Relaxed crystal structures

BaNb2CO3 (I4/mmm), relaxed in r2SCAN:
{"group": "I4/mmm", "cell": {"a": 4.281, "c": 21.545}, "sites": [["Ba", "4e", 0, 0, 0.3165], ["Nb", "4c", 0, 0.5, 0], ["Nb", "4e", 0, 0, 0.1006], ["C", "2a", 0, 0, 0], ["C", "2b", 0, 0, 0.5], ["O", "8g", 0, 0.5, 0.1021], ["O", "4e", 0, 0, 0.1939]]}

Ba4Nb12O19 (Cmmm), relaxed in r2SCAN:
{"group": "Cmmm", "cell": {"a": 52.96, "b": 4.196, "c": 4.21}, "sites": [["Ba", "4h", 0.4235, 0, 0.5], ["Ba", "4h", 0.3461, 0, 0.5], ["Nb", "2b", 0.5, 0, 0], ["Nb", "2d", 0, 0, 0.5], ["Nb", "4g", 0.0375, 0, 0], ["Nb", "4g", 0.1152, 0, 0], ["Nb", "4g", 0.1929, 0, 0], ["Nb", "4h", 0.2298, 0, 0.5], ["Nb", "4g", 0.2696, 0, 0], ["O", "2c", 0.5, 0, 0.5], ["O", "4h", 0.0399, 0, 0.5], ["O", "4g", 0.4601, 0, 0], ["O", "4g", 0.0781, 0, 0], ["O", "4h", 0.1151, 0, 0.5], ["O", "4g", 0.3848, 0, 0], ["O", "4g", 0.1522, 0, 0], ["O", "4h", 0.1902, 0, 0.5], ["O", "4g", 0.3095, 0, 0], ["O", "4h", 0.2728, 0, 0.5]]}

BaNb6O7 (Cmmm), relaxed in r2SCAN:
{"group": "Cmmm", "cell": {"a": 20.461, "b": 4.225, "c": 4.257}, "sites": [["Ba", "2c", 0.5, 0, 0.5], ["Nb", "4g", 0.1011, 0, 0], ["Nb", "4h", 0.1974, 0, 0.5], ["Nb", "4g", 0.3001, 0, 0], ["O", "2a", 0, 0, 0], ["O", "4h", 0.0955, 0, 0.5], ["O", "4g", 0.403, 0, 0], ["O", "4h", 0.3082, 0, 0.5]]}

Ba4Nb12O19 (Pmmm), relaxed in r2SCAN:
{"group": "Pmmm", "cell": {"a": 4.203, "b": 4.196, "c": 53.168}, "sites": [["Ba", "2t", 0.5, 0.5, 0.1174], ["Ba", "2t", 0.5, 0.5, 0.1943], ["Ba", "2t", 0.5, 0.5, 0.3465], ["Ba", "2t", 0.5, 0.5, 0.4239], ["Nb", "1a", 0, 0, 0], ["Nb", "1f", 0.5, 0.5, 0], ["Nb", "2s", 0.5, 0, 0.0419], ["Nb", "2r", 0, 0.5, 0.0403], ["Nb", "2q", 0, 0, 0.0781], ["Nb", "2q", 0, 0, 0.1557], ["Nb", "2q", 0, 0, 0.2331], ["Nb", "2r", 0, 0.5, 0.2704], ["Nb", "2s", 0.5, 0, 0.2704], ["Nb", "2q", 0, 0, 0.3078], ["Nb", "2q", 0, 0, 0.3852], ["Nb", "2q", 0, 0, 0.4626], ["Nb", "1d", 0.5, 0, 0.5], ["Nb", "1g", 0, 0.5, 0.5], ["O", "1b", 0.5, 0, 0], ["O", "2t", 0.5, 0.5, 0.042], ["O", "2r", 0, 0.5, 0.0804], ["O", "2s", 0.5, 0, 0.0809], ["O", "2q", 0, 0, 0.1187], ["O", "2r", 0, 0.5, 0.1556], ["O", "2s", 0.5, 0, 0.1556], ["O", "2q", 0, 0, 0.1925], ["O", "2r", 0, 0.5, 0.2307], ["O", "2s", 0.5, 0, 0.2307], ["O", "2t", 0.5, 0.5, 0.2704], ["O", "2r", 0, 0.5, 0.3101], ["O", "2s", 0.5, 0, 0.3101], ["O", "2q", 0, 0, 0.3483], ["O", "2r", 0, 0.5, 0.3852], ["O", "2s", 0.5, 0, 0.3852], ["O", "2q", 0, 0, 0.4221], ["O", "2r", 0, 0.5, 0.4603], ["O", "2s", 0.5, 0, 0.4603], ["O", "1h", 0.5, 0.5, 0.5]]}
